Relaxed structures: P21/m ZrS3(001) on P-4m2 AlInP2(100) [zincblende (110)]

4 cells of ZrS3(001) on 3 of AlInP2(100), with [010] along [011]; the film is strained by −4.2% and −4.8% in the plane and +3.0% along its normal. The learned potential PET-MAD placed the film on the substrate, for up to three pairs of terminations. DFT then relaxed up to 6 Å on each side of the interface, with the rest of the substrate held and the rest of the film rigid, and the same atoms of each slab alone.

The interface (15 Al, 15 In, 30 P, 72 S and 24 Zr atoms), relaxed in r2SCAN+rVV10:
156
Lattice="3.9996 5.688 0 -7.9992 5.688 0 0 0 60.48" pbc="T T F"
P -2.005 3.938 7.844
P 1.995 3.938 7.844
P -2.005 9.625 7.844
In -4.005 5.266 8.427
In -0.006 5.266 8.427
In -4.005 10.954 8.427
Al -1.999 2.82 9.933
Al -5.999 8.508 9.933
Al -1.999 8.508 9.933
P 0 1.528 9.982
P -4 7.216 9.982
P 0 7.216 9.982
P -1.998 4.105 11.975
P 2.001 4.105 11.975
In -3.997 5.67 12.023
In 0.002 5.67 12.023
P -1.999 9.793 11.975
In -3.997 11.358 12.023
P 0 1.55 13.991
Al -2 2.844 13.991
Al 2 2.844 13.991
P -4 7.238 13.991
P 0 7.238 13.991
Al -2 8.532 13.991
In 0 0 15.991
P -2 4.138 15.991
P 2 4.138 15.991
In -4 5.688 15.991
In 0 5.688 15.991
P -2 9.826 15.991
P 0 1.55 17.99
Al -2 2.844 17.99
Al 2 2.844 17.99
P -4 7.238 17.99
P 0 7.238 17.99
Al -2 8.532 17.99
In 0 0 19.99
P -2 4.138 19.99
P 2 4.138 19.99
In -4 5.688 19.99
In 0 5.688 19.99
P -2 9.826 19.99
P -0.005 1.596 21.917
Al -2.027 2.837 21.975
P -0.009 7.198 22.028
Al -5.982 8.529 21.994
Al -1.981 8.531 21.992
P -3.981 7.224 22.066
In -0.03 0.046 23.878
P -2.016 9.931 23.926
P -2.029 4.017 24.018
P 2.019 4.158 23.986
In -0.074 5.559 23.988
In -3.923 5.651 24.096
P 0.034 1.528 25.831
P -0.004 7.336 25.807
Al -6.034 8.421 25.86
Al -1.923 8.694 25.915
Al -1.926 2.763 26.126
P -3.921 7.399 26.059
S -2.743 4.306 27.516
S -0.914 7.081 27.664
S -1.978 9.928 27.971
S 0.217 4.187 28.139
S -7.759 5.588 28.139
S -3.857 6.964 28.161
S 1.946 2.962 28.252
S 2.177 6.983 28.321
Zr -1.808 3.419 29.636
Zr -3.84 9.164 29.629
Zr -5.877 6.303 29.658
Zr 0.253 6.281 29.751
S -3.81 4.852 30.614
S -1.797 7.695 30.619
S 0.194 2.019 30.689
S 2.215 4.854 30.703
S -2.784 2.033 31.63
S -6.784 4.838 31.596
S -0.806 4.832 31.609
S -4.793 7.702 31.585
Zr -0.791 0.582 32.582
Zr -4.79 3.426 32.582
Zr 1.209 3.426 32.582
Zr -2.791 6.27 32.582
S -0.634 2.607 34.193
S -2.951 4.254 34.2
S -4.633 5.451 34.193
S 1.366 5.451 34.193
S -6.951 7.098 34.2
S -0.951 7.098 34.2
S -2.633 8.295 34.193
S -4.951 9.942 34.2
S -0.543 0.406 37.318
S -2.864 2.051 37.308
S -4.542 3.25 37.318
S 1.457 3.25 37.318
S -6.863 4.895 37.308
S -0.864 4.895 37.308
S -2.543 6.094 37.318
S -4.863 7.739 37.308
Zr -2.7 4.069 38.929
Zr -6.7 6.913 38.929
Zr -0.701 6.913 38.929
Zr -4.7 9.757 38.929
S -0.699 2.649 39.877
S -4.698 5.493 39.877
S 1.301 5.493 39.877
S -2.699 8.337 39.877
S -3.698 2.647 40.85
S -7.698 5.491 40.85
S -1.699 5.491 40.85
S -5.698 8.335 40.85
Zr -1.697 1.226 41.8
Zr -5.697 4.07 41.8
Zr 0.303 4.07 41.8
Zr -3.697 6.914 41.8
S 0.142 2.055 43.418
S -1.54 3.252 43.411
S -3.858 4.899 43.418
S 2.142 4.899 43.418
S -5.54 6.096 43.411
S 0.46 6.096 43.411
S -1.858 7.743 43.418
S -3.54 8.94 43.411
S -1.449 1.05 46.536
S -3.77 2.695 46.526
S -5.449 3.894 46.536
S 0.551 3.894 46.536
S -7.77 5.539 46.526
S -1.77 5.539 46.526
S -3.449 6.738 46.536
S -5.77 8.383 46.526
Zr 0.393 1.87 48.147
Zr -3.607 4.714 48.147
Zr 2.392 4.714 48.147
Zr -1.607 7.558 48.147
S -1.606 3.291 49.101
S -5.606 6.135 49.101
S 0.394 6.135 49.101
S -3.606 8.979 49.101
S -0.608 0.448 50.059
S -4.607 3.292 50.059
S 1.392 3.292 50.059
S -2.607 6.136 50.059
Zr -2.607 1.871 51.018
Zr -6.606 4.715 51.018
Zr -0.607 4.715 51.018
Zr -4.607 7.559 51.018
S -0.77 2.704 52.643
S -2.457 3.892 52.626
S -4.769 5.548 52.643
S 1.23 5.548 52.643
S -6.457 6.736 52.626
S -0.457 6.736 52.626
S -2.77 8.392 52.643
S -4.457 9.58 52.626

The strained slab of P21/m ZrS3(001) alone (72 S and 24 Zr atoms), relaxed in r2SCAN+rVV10:
96
Lattice="3.9996 5.688 0 -7.9992 5.688 0 0 0 38.4" pbc="T T F"
S -0.058 3.737 6.909
S -1.758 4.926 6.928
S -4.056 6.58 6.91
S 1.944 6.578 6.913
S -5.756 7.769 6.928
S 0.245 7.768 6.925
S -2.054 9.422 6.913
S -3.753 10.611 6.924
Zr -1.901 2.904 8.532
Zr -5.9 5.747 8.532
Zr 0.099 5.748 8.532
Zr -3.9 8.591 8.532
S 0.1 1.482 9.494
S -3.9 4.325 9.494
S 2.099 4.326 9.494
S -1.9 7.17 9.494
S -0.9 4.325 10.46
S -4.9 7.169 10.46
S 1.1 7.169 10.46
S -2.9 10.013 10.46
Zr 1.099 2.903 11.42
Zr -2.9 5.747 11.42
Zr 3.099 5.747 11.42
Zr -0.901 8.591 11.42
S -0.744 2.084 13.03
S -3.061 3.731 13.038
S -4.743 4.928 13.03
S 1.256 4.928 13.03
S -7.061 6.575 13.038
S -1.061 6.575 13.038
S -2.743 7.772 13.03
S -5.061 9.419 13.038
S -0.974 4.372 16.146
S -4.973 7.216 16.146
S 1.026 7.216 16.146
S -2.974 10.06 16.146
S 1.347 2.727 16.156
S -2.652 5.571 16.156
S 3.347 5.571 16.156
S -0.653 8.415 16.156
Zr -2.81 3.546 17.766
Zr -6.81 6.39 17.766
Zr -0.811 6.39 17.766
Zr -4.81 9.234 17.766
S -0.809 2.126 18.715
S -4.808 4.97 18.715
S 1.191 4.97 18.715
S -2.808 7.814 18.715
S -1.808 4.967 19.688
S -5.808 7.811 19.688
S 0.191 7.811 19.688
S -3.808 10.655 19.688
Zr 0.193 3.547 20.638
Zr -3.807 6.391 20.638
Zr 2.192 6.391 20.638
Zr -1.807 9.235 20.638
S -1.65 2.728 22.248
S -5.65 5.572 22.248
S 0.35 5.573 22.248
S -3.65 8.416 22.248
S 0.032 1.532 22.256
S -3.968 4.376 22.256
S 2.032 4.376 22.256
S -1.968 7.22 22.256
S 0.441 3.371 25.374
S -1.88 5.016 25.364
S -3.559 6.215 25.374
S 2.441 6.215 25.374
S -5.88 7.86 25.364
S 0.12 7.86 25.364
S -1.559 9.059 25.374
S -3.88 10.704 25.364
Zr 0.283 1.347 26.984
Zr -3.717 4.191 26.984
Zr 2.283 4.191 26.984
Zr -1.717 7.035 26.984
S -1.716 2.768 27.939
S -5.715 5.612 27.939
S 0.284 5.612 27.939
S -3.716 8.456 27.939
S 1.282 2.769 28.897
S -2.717 5.612 28.897
S 3.282 5.613 28.897
S -0.717 8.457 28.897
Zr -0.717 4.192 29.856
Zr -4.717 7.036 29.856
Zr 1.283 7.036 29.856
Zr -2.717 9.88 29.856
S -0.88 2.18 31.481
S -2.567 3.369 31.464
S -4.879 5.024 31.481
S 1.12 5.025 31.481
S -6.567 6.213 31.464
S -0.567 6.213 31.464
S -2.88 7.869 31.481
S -4.567 9.057 31.464

The interface (15 Al, 15 In, 30 P, 72 S and 24 Zr atoms), relaxed in r2SCAN+rVV10:
156
Lattice="3.9996 5.688 0 -7.9992 5.688 0 0 0 60.48" pbc="T T F"
P -0.003 1.447 7.305
P -4.002 7.135 7.305
P -0.003 7.135 7.305
Al -2.002 2.474 7.979
Al -6.002 8.162 7.979
Al -2.002 8.162 7.979
In 0.002 0.021 9.43
In -3.998 5.709 9.43
In 0.002 5.709 9.43
P -2 4.163 9.597
P 2 4.163 9.597
P -2 9.851 9.597
P 0.001 1.526 11.517
P -3.999 7.214 11.517
P 0.001 7.214 11.517
Al -1.999 2.829 11.574
Al -5.998 8.517 11.574
Al -1.998 8.517 11.574
In 0 0 13.546
P -2 4.138 13.546
P 2 4.138 13.546
In -4 5.688 13.546
In 0 5.688 13.546
P -2 9.826 13.546
P 0 1.55 15.546
Al -2 2.844 15.546
Al 2 2.844 15.546
P -4 7.238 15.546
P 0 7.238 15.546
Al -2 8.532 15.546
In 0 0 17.546
P -2 4.138 17.546
P 2 4.138 17.546
In -4 5.688 17.546
In 0 5.688 17.546
P -2 9.826 17.546
P 0 1.55 19.546
Al -2 2.844 19.546
Al 2 2.844 19.546
P -4 7.238 19.546
P 0 7.238 19.546
Al -2 8.532 19.546
In 0.002 0.003 21.548
P -1.998 4.123 21.544
P 1.999 4.131 21.539
In -3.997 5.683 21.535
In -0.001 5.69 21.542
P -2.002 9.814 21.548
P 0.009 1.554 23.578
Al -1.993 2.853 23.574
Al 2.006 2.862 23.565
P -3.997 7.247 23.556
P 0.001 7.25 23.567
Al -2.001 8.552 23.584
In -4.003 5.328 25.155
In 0.009 5.332 25.176
In -3.978 11.052 25.244
P -1.998 3.971 25.635
P 2.012 3.967 25.633
P -1.991 9.635 25.675
S 0.25 0.566 28.468
S -4.277 8.095 28.529
S -3.776 3.445 28.586
S -0.233 5.233 28.555
S -1.945 6.4 28.739
S -2.077 2.268 28.759
S 2.035 3.57 28.829
S -6.057 5.106 28.817
Zr -2.01 4.331 30.273
Zr -6.012 7.189 30.286
Zr -0.011 7.184 30.275
Zr -4.014 10.021 30.278
S -0.015 2.911 31.244
S -4.008 5.762 31.244
S 1.991 5.762 31.242
S -2.015 8.599 31.242
S -3.014 2.918 32.207
S -7.018 5.761 32.21
S -1.007 5.756 32.204
S -5.005 8.598 32.214
Zr -1.012 1.491 33.172
Zr -5.011 4.335 33.172
Zr 0.988 4.335 33.172
Zr -3.011 7.179 33.172
S 0.827 2.32 34.79
S -0.855 3.517 34.782
S -3.172 5.164 34.79
S 2.827 5.164 34.79
S -4.854 6.361 34.782
S 1.145 6.361 34.782
S -1.173 8.008 34.79
S -2.854 9.205 34.782
S -0.764 1.315 37.907
S -3.085 2.961 37.898
S -4.763 4.16 37.907
S 1.236 4.16 37.907
S -7.084 5.805 37.898
S -1.085 5.804 37.898
S -2.764 7.003 37.907
S -5.084 8.649 37.898
Zr 1.078 2.135 39.518
Zr -2.922 4.979 39.518
Zr 3.078 4.979 39.518
Zr -0.922 7.823 39.518
S -0.92 3.558 40.467
S -4.919 6.402 40.467
S 1.08 6.402 40.467
S -2.92 9.246 40.467
S 0.08 0.712 41.44
S -3.919 3.556 41.44
S 2.08 3.556 41.44
S -1.92 6.4 41.44
Zr -1.918 2.136 42.389
Zr -5.918 4.98 42.389
Zr 0.082 4.98 42.389
Zr -3.918 7.824 42.389
S -0.079 2.965 44.008
S -1.761 4.161 44
S -4.079 5.809 44.008
S 1.921 5.809 44.008
S -5.761 7.005 44
S 0.239 7.005 44
S -2.079 8.653 44.008
S -3.761 9.849 44
S 0.009 0.761 47.115
S -1.67 1.96 47.125
S -3.991 3.605 47.115
S 2.008 3.605 47.115
S -5.67 4.804 47.125
S 0.33 4.804 47.125
S -1.991 6.449 47.115
S -3.67 7.648 47.125
Zr 0.172 2.78 48.736
Zr -3.828 5.624 48.736
Zr 2.171 5.624 48.736
Zr -1.828 8.468 48.736
S -1.827 4.201 49.69
S -5.827 7.045 49.69
S 0.173 7.045 49.69
S -3.827 9.889 49.69
S -0.828 1.357 50.648
S -4.828 4.201 50.648
S 1.171 4.201 50.648
S -2.828 7.045 50.648
Zr -2.828 2.781 51.608
Zr -6.827 5.625 51.608
Zr -0.828 5.625 51.608
Zr -4.828 8.469 51.608
S 1.321 1.958 53.215
S -0.991 3.613 53.233
S -2.678 4.802 53.215
S 3.321 4.802 53.215
S -4.99 6.457 53.233
S 1.009 6.457 53.233
S -0.678 7.646 53.215
S -2.991 9.301 53.233
